Relaxed structures: β-Al0.25In0.25Ga1.5O3/β-Al1.5In0.25Ga0.25O3 on β-Al0.5In0.25Ga1.25O3(−201)

Each layer is strained to the substrate's lattice, and an alloy is one ordered cell. In a superlattice, the layers' middles were held while the interfaces relaxed.

Bulk beta-Al1.5In0.25Ga0.25O3, strained in its (-201) plane (Al1.5In0.25Ga0.25O3), relaxed in r2SCAN:
{"group": "Pm", "cell": {"a": 5.714, "b": 3.054, "c": 12.069, "beta": 101.61}, "sites": [["Al", "1a", 0.197, 0, 0.9091], ["Al", "1a", 0.3314, 0, 0.668], ["Al", "1a", 0.7807, 0, 0.0774], ["Al", "1b", 0.2913, 0.5, 0.1451], ["Al", "1b", 0.685, 0.5, 0.843], ["Al", "1b", 0.8184, 0.5, 0.6042], ["Ga", "1b", 0.2116, 0.5, 0.4228], ["In", "1a", 0.6736, 0, 0.3414], ["O", "1a", 0.0886, 0, 0.1438], ["O", "1a", 0.2847, 0, 0.5082], ["O", "1a", 0.4325, 0, 0.8283], ["O", "1a", 0.5417, 0, 0.1549], ["O", "1a", 0.7726, 0, 0.5266], ["O", "1a", 0.8894, 0, 0.8418], ["O", "1b", 0.1277, 0.5, 0.6661], ["O", "1b", 0.2429, 0.5, 0.9862], ["O", "1b", 0.4006, 0.5, 0.3136], ["O", "1b", 0.5804, 0.5, 0.6825], ["O", "1b", 0.735, 0.5, 0.9997], ["O", "1b", 0.9149, 0.5, 0.3374]]}

A superlattice of the two layers (21 Al, 21 Ga, 6 In and 72 O atoms), relaxed in r2SCAN:
120
Lattice="14.8576 0 0 0 3.054 0 5.8993 0 27.8329" pbc="T T T"
In 5.076 0 0.03
Al 2.179 1.527 0.012
Al 12.489 1.527 -0.002
O 13.14 0 0.971
O 10.833 1.527 0.951
O 3.118 0 1.061
O 8.467 0 1.244
O 5.873 1.527 1.181
O 0.794 1.527 1.265
Ga 14.789 0 1.83
Ga 7.579 1.527 1.792
Ga 11.056 1.527 2.807
Ga 3.327 0 2.922
O 10.223 0 3.402
O 2.505 1.527 3.534
O 7.454 1.527 3.649
O 4.988 0 3.735
O 15.043 0 3.702
O 12.678 1.527 3.672
In 8.544 0 4.735
Ga 13.32 0 4.695
Al 1.105 1.527 4.723
Ga 5.661 1.527 4.719
O 1.735 0 5.705
O 14.318 1.527 5.702
O 6.622 0 5.805
O 9.289 1.527 5.92
O 11.852 0 5.978
O 4.213 1.527 6.009
Ga 10.982 1.527 6.54
Ga 3.364 0 6.577
Ga 14.519 1.527 7.555
Ga 6.799 0 7.667
O 13.671 0 8.127
O 5.964 1.527 8.261
O 3.644 0 8.442
O 10.904 1.527 8.393
O 16.14 1.527 8.41
O 8.455 0 8.476
In 11.995 0 9.449
Ga 16.783 0 9.438
Al 4.561 1.527 9.449
Ga 9.122 1.527 9.463
O 5.188 0 10.442
O 2.919 1.527 10.43
O 10.078 0 10.52
O 12.73 1.527 10.64
O 15.308 0 10.703
O 7.666 1.527 10.733
Ga 14.425 1.527 11.235
Ga 6.823 0 11.305
Ga 3.149 1.527 12.278
Ga 10.256 0 12.375
O 17.153 0 12.849
O 9.421 1.527 12.954
O 14.33 1.527 13.085
O 7.121 0 13.17
O 11.899 0 13.205
O 4.764 1.527 13.153
In 15.425 0 14.121
Ga 5.433 0 14.171
Al 8.056 1.527 14.181
Ga 12.563 1.527 14.191
O 8.729 0 15.132
O 6.432 1.527 15.191
O 13.527 0 15.257
O 16.177 1.527 15.292
O 3.927 0 15.412
O 11.064 1.527 15.436
Al 10.308 0 15.931
Ga 17.869 1.527 15.871
Al 6.609 1.527 16.98
Al 13.705 0 17.051
O 5.823 0 17.46
O 12.916 1.527 17.532
O 10.507 0 17.729
O 17.703 1.527 17.721
O 15.29 0 17.847
O 8.169 1.527 17.818
In 4.017 0 18.697
Al 8.89 0 18.731
Al 11.498 1.527 18.734
Al 15.997 1.527 18.757
O 12.196 0 19.675
O 9.863 1.527 19.718
O 16.939 0 19.794
O 4.821 1.527 19.831
O 7.456 0 19.959
O 14.566 1.527 19.969
Ga 6.525 1.527 20.404
Al 13.795 0 20.462
Al 10.066 1.527 21.512
Al 17.151 0 21.585
O 9.291 0 22.01
O 16.376 1.527 22.084
O 13.969 0 22.267
O 6.313 1.527 22.256
O 18.743 0 22.382
O 11.627 1.527 22.357
In 7.484 0 23.261
Al 12.347 0 23.265
Al 14.96 1.527 23.287
Al 19.455 1.527 23.291
O 15.661 0 24.217
O 13.323 1.527 24.269
O 5.545 0 24.357
O 8.295 1.527 24.391
O 10.917 0 24.505
O 18.031 1.527 24.521
Al 17.255 0 25.011
Ga 9.999 1.527 24.984
Al 13.5 1.527 26.068
Al 5.761 0 26.156
O 12.728 0 26.566
O 19.84 1.527 26.667
O 17.415 0 26.816
O 9.809 1.527 26.838
O 7.364 0 26.936
O 15.065 1.527 26.894
Al 15.765 0 27.81
